Relaxed point defects in Sr4Ga8Ge15 (R3)

Each is one defect in a periodic cell, named by the atoms that it adds and removes. Nearby atoms may have rearranged, and its site needn't be the most stable one. Unless it was free, the lattice is the bulk crystal's, which may come from another functional.

Sr in place of one Ga atom (Ga15Ge30Sr9, charge +2, atomic moments summing to 0.5 μB), relaxed in r2SCAN+rVV10:
54
Lattice="7.5483 4.358 6.1686 -7.5483 4.358 6.1686 0 -8.716 6.1686" pbc="T T T"
Ge -2.285 0.262 2.616
Ge 1.514 1.799 2.645
Ga 0.07 -0.061 3.382
Ga 1.868 -3.236 4.615
Ga -3.731 -0.032 4.603
Ga 1.922 3.261 4.626
Sr -1.619 -3.159 4.72
Sr -1.748 2.645 4.725
Sr 3.581 0.072 4.766
Ge -5.143 1.961 4.916
Ge 0.841 -5.482 5.001
Ge 4.36 3.511 5.018
Ge 0.068 0.008 5.841
Sr -7.508 4.339 6.177
Ge -2.276 -0.399 6.603
Ge 0.989 2.186 6.639
Ge 1.509 -1.826 6.654
Ga -4.733 2.706 7.238
Ge 6.619 1.15 7.345
Ga 4.761 2.758 7.298
Ge -2.258 -6.399 7.407
Ga 0.062 -5.533 7.36
Ge 5.652 -1.124 7.742
Ge -3.647 -4.374 7.776
Ga -2.171 -2.411 8.072
Ga 3.252 -0.822 8.142
Ge -2.705 1.611 8.078
Ge 2.838 1.58 8.119
Ga -0.755 3.116 8.101
Sr 3.304 -4.141 8.22
Ge 0.123 -3.206 8.173
Ge -2.019 5.161 8.16
Ge -6.629 2.135 8.727
Sr 0.131 0.042 9.151
Ge -3.768 -1.161 9.454
Ga -5.133 -4.688 9.729
Ga -1.45 6.846 9.777
Ge 2.782 -1.67 10.439
Ge 2.459 2.329 10.418
Ge 0.089 3.151 10.417
Ge -3.229 1.037 10.458
Ge 0.822 -3.225 10.562
Ge -4.82 -2.699 11.147
Ge 0.081 5.489 11.19
Ge 4.797 -2.794 11.257
Sr -1.811 -1.891 11.738
Ga 2.579 0.317 11.877
Ga -1.395 1.806 11.929
Ge 0.296 0.166 12.703
Sr 1.497 3.334 13.435
Ge -4.307 -3.509 13.452
Sr 1.927 -2.984 13.779
Ge 0.059 -0.047 15.075
Ga -0.881 2.157 15.894

Sr in place of one Ga atom (Ga15Ge30Sr9, charge -2, atomic moments summing to 0.3 μB), relaxed in r2SCAN+rVV10:
54
Lattice="7.5483 4.358 6.1686 -7.5483 4.358 6.1686 0 -8.716 6.1686" pbc="T T T"
Ge 1.491 1.778 2.649
Ga 0.08 -0.118 3.363
Ga -3.711 -0.001 4.57
Sr -1.598 2.648 4.586
Ga 2.001 3.234 4.624
Sr -1.653 -3.167 4.755
Sr 3.517 0.044 4.9
Ge 0.819 -5.425 5.097
Ge 0.063 -0.021 5.832
Sr -7.464 4.324 6.132
Ge -2.285 -0.379 6.607
Ge 1.007 2.195 6.619
Ge 1.486 -1.847 6.686
Ga -4.705 2.68 7.171
Ga 4.781 2.73 7.252
Ge -2.256 -6.389 7.407
Ga 0.049 -5.509 7.43
Ge -3.643 -4.352 7.722
Ge -2.681 1.633 8.036
Ga -0.772 3.213 7.993
Ga -2.181 -2.412 8.105
Ge 2.846 1.573 8.117
Sr 3.283 -4.189 8.198
Ga 3.256 -0.842 8.156
Ge 0.113 -3.211 8.268
Ge -2.259 5.073 8.551
Ge -6.591 2.089 8.697
Ge 5.273 4.588 8.749
Sr 0.041 0.074 9.189
Ge -3.727 -1.221 9.536
Ga -5.109 -4.598 9.709
Ga 6.683 -2.115 9.75
Ge 0.093 3.182 10.336
Ge 2.788 -1.668 10.439
Ge -3.182 1.014 10.445
Ge 2.468 2.359 10.412
Ge 0.856 -3.286 10.629
Ga -5.64 1.121 10.793
Ge 2.407 6.355 11.022
Ge 4.435 -5.19 11.142
Ge 0.062 5.526 11.093
Ge 4.818 -2.756 11.248
Ge -4.84 -2.654 11.189
Sr -1.82 -2.142 11.913
Ga 2.514 0.323 11.862
Ga -1.318 1.79 11.908
Ge 0.212 -0.001 12.612
Ge -0.879 5.503 13.445
Ge -4.359 -3.542 13.46
Sr 1.398 3.073 13.522
Sr 1.783 -2.734 13.781
Ge -1.88 3.242 13.875
Ge 0.117 0.139 15.032
Ga -1.362 -1.673 15.783

Sr in place of one Ge atom (Ga16Ge29Sr9, charge +2), relaxed in r2SCAN+rVV10:
54
Lattice="7.5483 4.358 6.1686 -7.5483 4.358 6.1686 0 -8.716 6.1686" pbc="T T T"
Ge 0.864 -2.165 2.631
Ga -0.094 -0.022 3.347
Sr 2.998 0.261 4.629
Sr -1.832 2.821 4.623
Ga 1.891 3.242 4.601
Sr -1.489 -3.321 4.734
Ge 4.331 3.437 4.95
Ge -5.13 1.948 5.055
Ge -0.032 -0.027 5.815
Ge 1.456 -1.894 6.608
Ge -2.32 -0.383 6.643
Ge 0.901 2.179 6.617
Ga -0.008 -5.526 7.227
Ga 4.72 2.707 7.267
Ga -4.738 2.729 7.351
Ge -4.317 5.165 7.391
Ge -3.742 -4.386 7.733
Ge -1.87 5.441 7.811
Sr 3.289 -4.429 7.871
Sr -5.384 -0.578 7.862
Ga 3.273 -0.884 8.03
Ga -0.873 3.174 8.048
Sr 1.698 5.612 7.981
Ge -0.014 -3.23 8.083
Ga -2.323 -2.376 8.137
Ge 2.786 1.534 8.101
Ge -2.737 1.561 8.164
Ge 1.354 -6.881 8.723
Ge 5.126 4.623 8.738
Sr 0.094 -0.044 8.995
Ga -1.391 6.818 9.779
Ga -5.102 -4.678 9.864
Ge 2.795 -1.754 10.305
Ge 0.101 3.173 10.315
Ge 0.847 -3.289 10.406
Ge -2.639 -1.52 10.45
Ge -3.176 0.898 10.545
Ge 2.41 2.25 10.462
Ga -5.634 1.052 10.777
Ga 3.789 4.296 10.814
Ge 4.81 -2.853 11.146
Ge -6.574 -1.22 11.12
Ge 0.096 5.445 11.203
Ge -4.604 -2.71 11.255
Ga -2.1 3.012 11.443
Ga 2.728 0.188 11.764
Ga -0.894 -2.427 11.903
Sr -0.034 8.632 12.34
Sr -0.38 0.718 12.503
Ge 5.215 -2.046 13.479
Ge -0.884 5.496 13.529
Ge -1.811 3.23 13.945
Ge 0.17 -0.167 15.223
Ga -0.753 2.05 15.85

Sr in place of one Ge atom (Ga16Ge29Sr9, charge +4), loosely relaxed in r2SCAN+rVV10:
54
Lattice="7.5483 4.358 6.1686 -7.5483 4.358 6.1686 0 -8.716 6.1686" pbc="T T T"
Ge 0.866 -2.172 2.615
Ga -0.083 -0.034 3.351
Sr 3.048 0.197 4.635
Sr -1.778 2.74 4.612
Ga 1.884 3.211 4.608
Sr -1.508 -3.224 4.748
Ge 4.314 3.466 4.934
Ge -5.109 1.937 5.062
Ge -0.027 -0.029 5.813
Sr 7.542 4.303 6.204
Ge 1.443 -1.887 6.622
Ge -2.322 -0.378 6.631
Ge 0.926 2.155 6.619
Ga -0.023 -5.512 7.217
Ga 4.712 2.716 7.247
Ga -4.747 2.745 7.337
Ge 6.65 1.149 7.368
Ge -4.332 5.189 7.399
Ge -3.683 -4.376 7.834
Sr -5.416 -0.602 7.814
Ge -1.877 5.415 7.803
Sr 3.211 -4.4 7.926
Sr 1.804 5.529 7.946
Ga -0.845 3.172 8.012
Ge -0.025 -3.218 8.091
Ga 3.228 -0.893 8.088
Ge 2.8 1.528 8.112
Ge -2.732 1.592 8.098
Ga -2.309 -2.315 8.184
Ge 1.343 -6.885 8.739
Ge 5.137 4.606 8.73
Sr 0.095 -0.032 8.981
Ga -1.426 6.812 9.761
Ga -5.018 -4.68 9.926
Ge 0.197 3.257 10.249
Ge 0.84 -3.317 10.413
Ge 2.742 -1.729 10.375
Ge -2.673 -1.432 10.498
Ge -3.232 0.994 10.453
Ge 2.42 2.223 10.48
Ga -5.667 1.075 10.778
Ga 3.79 4.276 10.806
Ge 4.809 -2.83 11.111
Ge -6.617 -1.185 11.091
Ge 0.123 5.478 11.235
Ge -4.629 -2.645 11.279
Ga -1.933 2.934 11.394
Ga -0.95 -2.514 11.877
Ga 2.674 0.187 11.889
Sr -0.545 0.589 12.529
Ge 5.217 -2.054 13.474
Ge -1.889 3.227 13.866
Ge 0.269 -0.217 15.217
Ga -0.732 2.029 15.769

Sr in place of one Ge atom (Ga16Ge29Sr9, charge +6), relaxed in r2SCAN+rVV10:
54
Lattice="7.5483 4.358 6.1686 -7.5483 4.358 6.1686 0 -8.716 6.1686" pbc="T T T"
Sr -0.001 -0.037 0.202
Ga 0.007 -0.028 3.37
Sr -1.837 2.708 4.636
Ga 1.874 3.228 4.568
Sr -1.471 -3.122 4.677
Sr 3.373 0.298 4.732
Ge 0.02 -0.002 5.805
Ge 1.471 -1.842 6.587
Ge -2.309 -0.342 6.559
Ge 0.916 2.195 6.595
Ga 0.019 -5.501 7.193
Ga -4.757 2.75 7.228
Ga 4.735 2.75 7.217
Ge 6.623 1.132 7.315
Ge 5.55 -1.112 7.709
Sr -5.447 -0.608 7.739
Ge -3.668 -4.343 7.827
Sr 2.075 5.222 7.803
Ge -1.835 5.428 7.767
Sr 3.267 -4.359 7.906
Ge -0.032 -3.194 7.998
Ge -2.728 1.64 7.986
Ge 2.801 1.565 8.045
Ga -2.312 -2.297 8.091
Ga 3.153 -0.86 8.145
Ga -0.829 3.189 8.077
Ge 1.411 -6.891 8.73
Ge -6.668 2.178 8.724
Ge 5.227 4.617 8.724
Sr 0.03 0.031 8.969
Ga -1.454 6.852 9.763
Ga -5.11 -4.671 9.863
Ge 0.733 -3.356 10.332
Ge -3.292 0.984 10.309
Ge 2.531 -1.67 10.445
Ge -2.725 -1.417 10.378
Ge 2.489 2.292 10.391
Ge 0.127 3.087 10.391
Ga -5.686 1.11 10.747
Ga 3.799 4.324 10.726
Ge 4.292 -5.158 11.088
Ge -6.633 -1.137 11.058
Ge 2.35 6.271 11.116
Ge 4.678 -2.699 11.16
Ge -4.665 -2.625 11.206
Ge 0.045 5.402 11.182
Ga -1.826 2.372 11.629
Ga -1.143 -2.661 11.718
Ga 2.849 0.317 11.812
Sr -0.174 0.112 12.702
Ge -4.307 -3.501 13.495
Ge 5.238 -2.017 13.501
Ge 0.075 -0.039 15.587
Ga -0.889 2.178 15.85

Sr in place of one Ge atom (Ga16Ge29Sr9, charge -2), loosely relaxed in r2SCAN+rVV10:
54
Lattice="7.5483 4.358 6.1686 -7.5483 4.358 6.1686 0 -8.716 6.1686" pbc="T T T"
Ga 0.008 0.015 3.291
Ga 1.822 -3.215 4.525
Sr -1.77 -3.207 4.619
Sr -1.871 2.959 4.682
Ge 0.659 -5.359 4.779
Sr 3.916 0.273 5.274
Ge 0.078 -0.033 5.747
Sr 7.44 4.279 6.096
Ge -2.271 -0.41 6.469
Ge 1.53 -1.87 6.601
Ge 0.891 2.166 6.577
Ga 0.129 -5.536 7.132
Ga -4.862 2.582 7.084
Ge -2.239 -6.336 7.282
Ge 6.556 1.137 7.315
Ga 4.685 2.819 7.308
Ge 5.579 -1.122 7.674
Ga -2.203 -2.446 7.914
Ge -2.802 1.545 7.887
Ge 0.11 -3.28 8.032
Ga -0.89 3.173 8.021
Sr -5.342 -0.982 8.11
Ge 2.726 1.643 8.146
Sr 3.971 -3.922 8.217
Ga 3.164 -0.785 8.186
Ge -4.153 4.525 8.445
Ge 1.527 -6.881 8.698
Ge -6.719 2.167 8.658
Ge 5.189 4.722 8.745
Sr -0.034 0.011 9.123
Ga -5.024 -4.547 9.766
Ge -2.709 -1.468 10.062
Ge -3.254 0.892 10.28
Ge 0.775 -3.269 10.414
Ge 2.675 -1.669 10.436
Ge -0.056 3.133 10.352
Ge 2.303 2.365 10.476
Ga 1.847 -5.49 10.715
Ga 3.744 4.348 10.726
Ge 2.238 6.293 10.924
Ge 4.301 -5.213 11.121
Ge -0.09 5.427 11.147
Ge 4.729 -2.777 11.186
Ga -1.085 -2.159 11.742
Ga -1.512 1.81 11.828
Ga 2.255 0.294 11.88
Sr -4.501 -2.566 12.037
Ge -0.093 -0.044 12.65
Ge -1.904 -3.284 13.841
Sr 1.661 -2.731 13.775
Ge 3.822 -0.019 13.782
Ge 0.093 0.012 15.101
Ga -1.421 -1.841 15.8
Ga -0.955 2.153 15.785

Sr in place of one Ge atom (Ga16Ge29Sr9, charge +3, atomic moments summing to 0.5 μB), loosely relaxed in r2SCAN+rVV10:
54
Lattice="7.5483 4.358 6.1686 -7.5483 4.358 6.1686 0 -8.716 6.1686" pbc="T T T"
Ge 0.863 -2.159 2.632
Ga -0.098 -0.021 3.355
Sr 3.005 0.251 4.648
Sr -1.831 2.833 4.625
Ga 1.881 3.231 4.589
Sr -1.511 -3.268 4.749
Ge 4.318 3.438 4.943
Ge -5.118 1.94 5.07
Ge -0.038 -0.023 5.817
Sr 7.533 4.281 6.205
Ge 1.444 -1.885 6.607
Ge -2.319 -0.379 6.639
Ge 0.918 2.165 6.607
Ga -0.002 -5.53 7.214
Ga 4.722 2.716 7.263
Ge 6.666 1.154 7.369
Ga -4.743 2.742 7.355
Ge -4.312 5.174 7.391
Ge -3.719 -4.393 7.754
Ge -1.863 5.42 7.797
Sr 3.23 -4.425 7.877
Sr -5.359 -0.572 7.878
Ga 3.256 -0.882 8.033
Ga -0.858 3.163 8.023
Sr 1.748 5.525 7.993
Ge -0.024 -3.232 8.069
Ga -2.324 -2.358 8.144
Ge 2.794 1.539 8.11
Ge -2.734 1.577 8.134
Ge 1.356 -6.898 8.723
Ge 5.125 4.624 8.74
Sr 0.099 -0.049 8.986
Ga -1.424 6.797 9.77
Ga -5.044 -4.704 9.868
Ge 2.787 -1.768 10.295
Ge 0.148 3.225 10.278
Ge 0.848 -3.3 10.386
Ge -2.65 -1.496 10.465
Ge -3.189 0.938 10.507
Ge 2.402 2.227 10.481
Ga -5.641 1.067 10.777
Ga 3.788 4.281 10.817
Ge 4.816 -2.86 11.126
Ge -6.577 -1.206 11.1
Ge 0.11 5.472 11.219
Ge -4.612 -2.708 11.257
Ga -2.035 3.019 11.423
Ga 2.648 0.133 11.816
Ga -0.877 -2.426 11.902
Sr -0.491 0.716 12.539
Ge 5.227 -2.054 13.466
Ge -1.837 3.252 13.927
Ge 0.199 -0.19 15.265
Ga -0.746 2.054 15.823

Sr in place of one Ge atom (Ga16Ge29Sr9, charge +1, atomic moments summing to 1.4 μB), loosely relaxed in r2SCAN+rVV10:
54
Lattice="7.5483 4.358 6.1686 -7.5483 4.358 6.1686 0 -8.716 6.1686" pbc="T T T"
Sr 0.011 -0.067 0.07
Ge 0.861 -2.19 2.635
Ga -0.069 -0.031 3.365
Ga -3.73 -0.027 4.615
Ga 1.903 3.232 4.606
Sr 3.042 0.253 4.672
Sr -1.826 2.875 4.68
Sr -1.7 -3.518 4.753
Ge -5.126 1.961 5.046
Ge -0.005 -0.023 5.829
Ge 1.48 -1.876 6.621
Ge -2.299 -0.393 6.62
Ge 0.924 2.182 6.623
Ga 0.006 -5.521 7.232
Ga 4.745 2.734 7.229
Ga -4.731 2.71 7.35
Ge -4.301 5.163 7.385
Ge -3.74 -4.383 7.734
Ge -1.844 5.396 7.737
Sr -5.382 -0.638 7.867
Sr 3.172 -4.372 7.959
Ge -0.006 -3.22 8.069
Ga -2.319 -2.383 8.12
Ga 3.278 -0.868 8.088
Ge 2.821 1.548 8.069
Ge -2.72 1.551 8.133
Ga -0.835 3.162 8.098
Ge 1.376 -6.896 8.732
Ge 5.162 4.643 8.721
Sr 0.111 -0.039 9.056
Ga -1.395 6.812 9.697
Ga -5.013 -4.686 9.849
Ge 0.206 3.151 10.334
Ge 0.887 -3.295 10.387
Ge 2.779 -1.68 10.376
Ge -2.692 -1.527 10.419
Ge 2.51 2.267 10.43
Ge -3.187 0.916 10.51
Ga -5.644 1.061 10.788
Ge 4.36 -5.239 11.073
Ge 4.821 -2.805 11.125
Ge -6.581 -1.199 11.122
Ge 0.1 5.444 11.174
Ge -4.635 -2.699 11.253
Ga -2.01 3.008 11.374
Ga -0.947 -2.537 11.781
Ga 2.474 0.243 11.858
Sr -0.645 0.516 12.609
Ge 5.234 -2.03 13.47
Ge -0.884 5.497 13.516
Ge -1.833 3.237 13.894
Sr 1.678 -3.013 14.074
Ge 0.217 -0.118 15.364
Ga -0.745 2.091 15.827

Sr in place of one Ge atom (Ga16Ge29Sr9, charge +5, atomic moments summing to 0.5 μB), relaxed in r2SCAN+rVV10:
54
Lattice="7.5483 4.358 6.1686 -7.5483 4.358 6.1686 0 -8.716 6.1686" pbc="T T T"
Sr -0.021 -0.035 0.163
Ga 0.001 -0.023 3.357
Sr -1.848 2.717 4.639
Ga 1.88 3.221 4.576
Sr -1.457 -3.135 4.698
Sr 3.349 0.287 4.729
Ge 0.013 -0.005 5.797
Ge 1.471 -1.851 6.586
Ge -2.316 -0.344 6.564
Ge 0.906 2.188 6.602
Ga 0.021 -5.507 7.199
Ga 4.726 2.742 7.236
Ga -4.764 2.763 7.231
Ge -2.3 -6.378 7.332
Ge 6.622 1.137 7.336
Ge 5.557 -1.115 7.711
Sr -5.442 -0.595 7.73
Ge -3.662 -4.331 7.781
Sr 2.056 5.251 7.815
Ge -1.837 5.448 7.771
Sr 3.274 -4.371 7.888
Ge -0.019 -3.198 8.009
Ge -2.736 1.637 7.998
Ga -2.302 -2.299 8.096
Ge 2.79 1.558 8.059
Ga -0.841 3.196 8.067
Ga 3.152 -0.873 8.152
Ge 1.419 -6.891 8.73
Ge -6.665 2.183 8.734
Ge 5.214 4.622 8.732
Sr 0.029 0.022 8.964
Ga -5.1 -4.664 9.811
Ga -1.454 6.832 9.785
Ge 0.743 -3.37 10.342
Ge -3.281 0.979 10.324
Ge -2.709 -1.422 10.392
Ge 2.457 2.301 10.398
Ge 0.12 3.118 10.373
Ge 2.554 -1.683 10.454
Ga -5.684 1.101 10.743
Ga 3.791 4.323 10.735
Ge 4.293 -5.18 11.103
Ge -6.629 -1.144 11.059
Ge 2.351 6.293 11.113
Ge 4.671 -2.724 11.173
Ge -4.66 -2.638 11.191
Ge 0.042 5.416 11.198
Ga -1.829 2.407 11.619
Ga -1.115 -2.664 11.735
Ga 2.856 0.331 11.798
Sr -0.14 0.154 12.682
Ge -4.309 -3.508 13.489
Ge 0.07 -0.054 15.547
Ga -0.896 2.157 15.866

Sr in place of one Ge atom (Ga16Ge29Sr9, charge -1, atomic moments summing to 0.5 μB), loosely relaxed in r2SCAN+rVV10:
54
Lattice="7.5483 4.358 6.1686 -7.5483 4.358 6.1686 0 -8.716 6.1686" pbc="T T T"
Ga 0.007 0.017 3.299
Sr -1.795 -3.196 4.531
Ga 1.807 -3.224 4.544
Sr -1.842 2.971 4.649
Ge 0.653 -5.376 4.781
Ge 4.306 3.502 4.958
Sr 3.866 0.29 5.284
Ge 0.079 -0.025 5.757
Sr 7.436 4.276 6.102
Ge -2.271 -0.4 6.462
Ge 1.526 -1.863 6.607
Ge 0.894 2.175 6.583
Ga 0.119 -5.542 7.141
Ga -4.838 2.574 7.113
Ge -2.243 -6.352 7.288
Ge 6.572 1.133 7.304
Ga 4.693 2.813 7.311
Ge 5.572 -1.118 7.656
Ge -1.879 5.426 7.685
Ga -2.208 -2.472 7.829
Ge 0.106 -3.276 8.033
Ge -2.806 1.501 7.956
Ga -0.895 3.155 8.036
Sr -5.393 -0.966 8.066
Sr 3.969 -3.903 8.236
Ga 3.164 -0.774 8.186
Ge 2.73 1.656 8.162
Ge -4.123 4.524 8.445
Ge 1.531 -6.893 8.702
Ge -6.705 2.165 8.662
Ge 5.19 4.714 8.749
Sr 0 0.023 9.142
Ga 6.563 -2.18 9.62
Ga -5.055 -4.498 9.721
Ge -2.681 -1.571 10.021
Ge -3.285 0.803 10.334
Ge 0.784 -3.271 10.413
Ge 2.672 -1.664 10.429
Ge -0.066 3.144 10.364
Ge 2.295 2.382 10.491
Ga 1.855 -5.49 10.719
Ga 3.737 4.372 10.726
Ge 2.269 6.347 10.938
Ge -0.059 5.451 11.139
Ge 4.717 -2.78 11.192
Ga -1.067 -2.197 11.757
Ga -1.521 1.794 11.823
Ga 2.249 0.291 11.876
Sr -4.502 -2.502 12.074
Ge -0.094 -0.055 12.637
Sr 1.696 -2.756 13.778
Ge 3.824 -0.029 13.761
Ge 0.068 0.048 15.085
Ga -1.411 -1.824 15.8

Ga in place of one Sr atom (Ga17Ge30Sr7, charge -1), relaxed in r2SCAN+rVV10:
54
Lattice="7.5483 4.358 6.1686 -7.5483 4.358 6.1686 0 -8.716 6.1686" pbc="T T T"
Ge 1.485 1.829 2.591
Ga 0.009 -0.028 3.358
Sr -1.578 -3.21 4.847
Sr 3.527 0.228 4.792
Ga -1.979 2.172 5.029
Ge -0.006 -0.032 5.824
Sr 0 -8.707 6.173
Ge 1.468 -1.883 6.625
Ge -2.377 -0.367 6.614
Ge 0.902 2.185 6.58
Ga -4.78 2.68 7.232
Ga 0.069 -5.498 7.294
Ge 6.588 1.164 7.338
Ga 4.707 2.791 7.282
Ge -4.321 5.137 7.32
Ge -2.276 -6.324 7.369
Ge -3.751 -4.333 7.707
Ge 5.632 -1.105 7.707
Ge -1.885 5.42 7.729
Ga -0.845 3.193 8.036
Ge 0.005 -3.197 8.119
Ga -2.341 -2.365 8.137
Ga 3.213 -0.867 8.102
Ge -2.748 1.606 8.074
Ge 2.777 1.571 8.084
Ge -6.686 2.133 8.728
Ge 5.203 4.714 8.768
Sr -0.003 0.001 9.21
Ga -5.209 -4.631 9.691
Ga 6.624 -2.17 9.729
Ga -1.441 6.855 9.719
Ge 0.048 3.205 10.342
Ge 2.726 -1.656 10.386
Ge -2.802 -1.522 10.402
Ge -3.233 0.92 10.42
Ge 2.373 2.318 10.408
Ge 0.82 -3.223 10.458
Ga 1.893 -5.435 10.746
Ga -5.674 1.085 10.742
Ga 3.716 4.354 10.723
Ge 4.326 -5.176 11.13
Ge -6.651 -1.15 11.114
Ge 2.315 6.363 11.068
Ge -4.757 -2.713 11.178
Ge 4.739 -2.738 11.23
Ge 0.01 5.491 11.194
Ga -1.409 1.905 11.844
Ga -0.948 -2.161 11.894
Ga 2.352 0.285 11.874
Ge 0 0.028 12.661
Sr 1.436 3.118 13.618
Sr 1.936 -2.842 13.716
Sr -3.391 -0.223 13.754
Ge -0.026 0.023 15.102

Ga in place of one Ge atom (Ga17Ge29Sr8, charge +1), relaxed in r2SCAN+rVV10:
54
Lattice="7.5483 4.358 6.1686 -7.5483 4.358 6.1686 0 -8.716 6.1686" pbc="T T T"
Sr -0.031 -0.008 0.044
Ge 1.396 1.809 2.633
Ga -0.017 -0.079 3.384
Ga 1.867 -3.251 4.615
Sr -1.829 2.892 4.632
Sr -1.615 -3.069 4.771
Sr 3.622 0.193 4.794
Ge 0.847 -5.47 5.012
Ge -5.164 2.02 4.978
Ge -0.063 -0.026 5.843
Ge 1.372 -1.89 6.634
Ge -2.415 -0.306 6.647
Ge 0.879 2.186 6.575
Ga 4.71 2.741 7.216
Ga -0.059 -5.509 7.334
Ge 6.608 1.138 7.299
Ga -4.786 2.718 7.31
Ge -4.352 5.179 7.401
Ga -3.735 -4.382 7.688
Ge -1.877 5.445 7.737
Ga 3.187 -0.891 8.039
Ge 2.77 1.555 8.016
Ge -0.131 -3.189 8.145
Ge -2.764 1.631 8.134
Ga -0.865 3.196 8.055
Ga -2.461 -2.235 8.204
Ge -6.697 2.106 8.732
Ge 5.187 4.603 8.73
Sr 0.057 0.03 9.224
Ga 6.67 -2.163 9.717
Ga -5.085 -4.583 9.827
Ge 2.751 -1.691 10.327
Ge 2.417 2.342 10.335
Ge 0.083 3.214 10.332
Ge 0.813 -3.228 10.456
Ge -2.813 -1.462 10.512
Ge -3.207 0.97 10.495
Ga 1.886 -5.456 10.737
Ga 3.766 4.367 10.746
Ge 4.34 -5.231 11.065
Ge 4.756 -2.808 11.152
Ge 0.069 5.506 11.165
Ge -4.769 -2.634 11.303
Ga 2.492 0.302 11.758
Ga -0.899 -2.137 11.921
Ga -1.327 1.901 11.871
Ge 0.169 0.03 12.65
Ge 5.132 -2.092 13.499
Sr 1.548 3.15 13.602
Sr -3.494 -0.169 13.79
Ge -1.902 3.241 13.869
Sr 1.704 -3.081 14.043
Ge 0.123 0.045 15.118
Ga -1.355 -1.83 15.855

Ga in place of one Ge atom (Ga17Ge29Sr8, charge +3), relaxed in r2SCAN+rVV10:
54
Lattice="7.5483 4.358 6.1686 -7.5483 4.358 6.1686 0 -8.716 6.1686" pbc="T T T"
Ge 0.839 -2.192 2.601
Ge 1.444 1.821 2.599
Ga -0.015 -0.003 3.376
Ga 1.883 -3.234 4.602
Ga -3.744 0.013 4.591
Ga 1.88 3.243 4.609
Sr -1.631 -3.143 4.736
Sr -1.771 2.911 4.658
Sr 3.584 0.228 4.815
Ge 4.298 3.511 4.996
Ge -0.012 0.005 5.842
Sr 7.534 4.316 6.18
Ge 1.466 -1.828 6.625
Ge -2.334 -0.348 6.607
Ge 0.881 2.19 6.63
Ga 0.054 -5.481 7.239
Ga -4.787 2.708 7.314
Ga 4.726 2.774 7.3
Ge 6.584 1.148 7.376
Ge -4.327 5.161 7.357
Sr -5.663 -0.805 7.54
Sr 1.982 5.337 7.765
Sr 3.533 -4.421 7.871
Ge -0.026 -3.173 8.077
Ga -2.367 -2.336 8.087
Ga 3.22 -0.842 8.086
Ge -2.75 1.58 8.108
Ge 2.774 1.584 8.086
Ga -0.891 3.215 8.076
Ge 5.203 4.698 8.752
Sr 0.028 0.012 9.266
Ga -5.151 -4.709 9.778
Ga -1.483 6.838 9.757
Ge 0.832 -3.241 10.411
Ge 2.763 -1.67 10.382
Ge -2.79 -1.576 10.38
Ge -3.2 0.848 10.449
Ge 2.415 2.364 10.395
Ge 0.078 3.194 10.369
Ge -6.596 -1.162 11.086
Ge 4.769 -2.79 11.16
Ge -4.726 -2.739 11.225
Ge -0.006 5.464 11.208
Ge 2.331 6.301 11.161
Ga -0.942 -2.233 11.845
Ga 2.455 0.329 11.806
Ga -1.444 1.906 11.851
Ga 0.129 -0.061 12.82
Ge 5.236 -1.999 13.476
Ge -1.887 -3.24 13.895
Ge 3.777 -0.012 13.869
Ge -1.894 3.226 13.887
Ge 0.031 -0.108 15.202
Ga -0.836 2.151 15.858

Ga in place of one Ge atom (Ga17Ge29Sr8, charge +5), relaxed in r2SCAN+rVV10:
54
Lattice="7.5483 4.358 6.1686 -7.5483 4.358 6.1686 0 -8.716 6.1686" pbc="T T T"
Sr -0.018 -0.01 0.031
Ge 0.801 -2.187 2.596
Ge 1.449 1.828 2.612
Ga -0.035 0 3.384
Ga 1.877 -3.206 4.614
Ga 1.902 3.242 4.6
Sr -1.654 -3.206 4.712
Sr -1.825 2.908 4.697
Sr 3.687 0.195 4.803
Ge -5.198 1.956 4.992
Ge -0.011 0.037 5.835
Ge 1.462 -1.78 6.622
Ge -2.326 -0.359 6.579
Ge 0.898 2.203 6.653
Ga 4.703 2.831 7.233
Ga 0.05 -5.471 7.269
Ge 6.582 1.192 7.321
Ga -4.806 2.711 7.333
Ge -2.291 -6.347 7.351
Ge -4.334 5.168 7.381
Ge -3.771 -4.405 7.739
Sr 3.471 -4.443 7.697
Ge 5.605 -1.094 7.701
Sr -5.588 -0.775 7.673
Ge -1.89 5.426 7.724
Sr 1.969 5.331 7.763
Ge -0.025 -3.158 8.052
Ga -2.382 -2.335 8.054
Ga 3.19 -0.79 8.108
Ge -2.753 1.57 8.088
Ge 2.777 1.628 8.113
Ga -0.892 3.184 8.097
Ge 5.179 4.691 8.744
Sr 0.031 0.02 9.253
Ga -5.128 -4.703 9.808
Ge -2.833 -1.594 10.344
Ge 0.819 -3.29 10.384
Ge 2.706 -1.702 10.386
Ge -3.211 0.836 10.429
Ge 2.399 2.374 10.432
Ge 0.048 3.191 10.422
Ga 3.793 4.368 10.761
Ge 4.328 -5.132 11.073
Ge -6.601 -1.14 11.124
Ge -4.743 -2.736 11.247
Ge 4.804 -2.693 11.166
Ge 0.042 5.502 11.184
Ga -0.992 -2.321 11.773
Ga 2.421 0.329 11.849
Ga -1.49 1.884 11.882
Ga -0.056 -0.156 12.766
Ge 0.078 0.03 15.168
Ga -1.439 -1.83 15.847
Ga -0.819 2.237 15.849
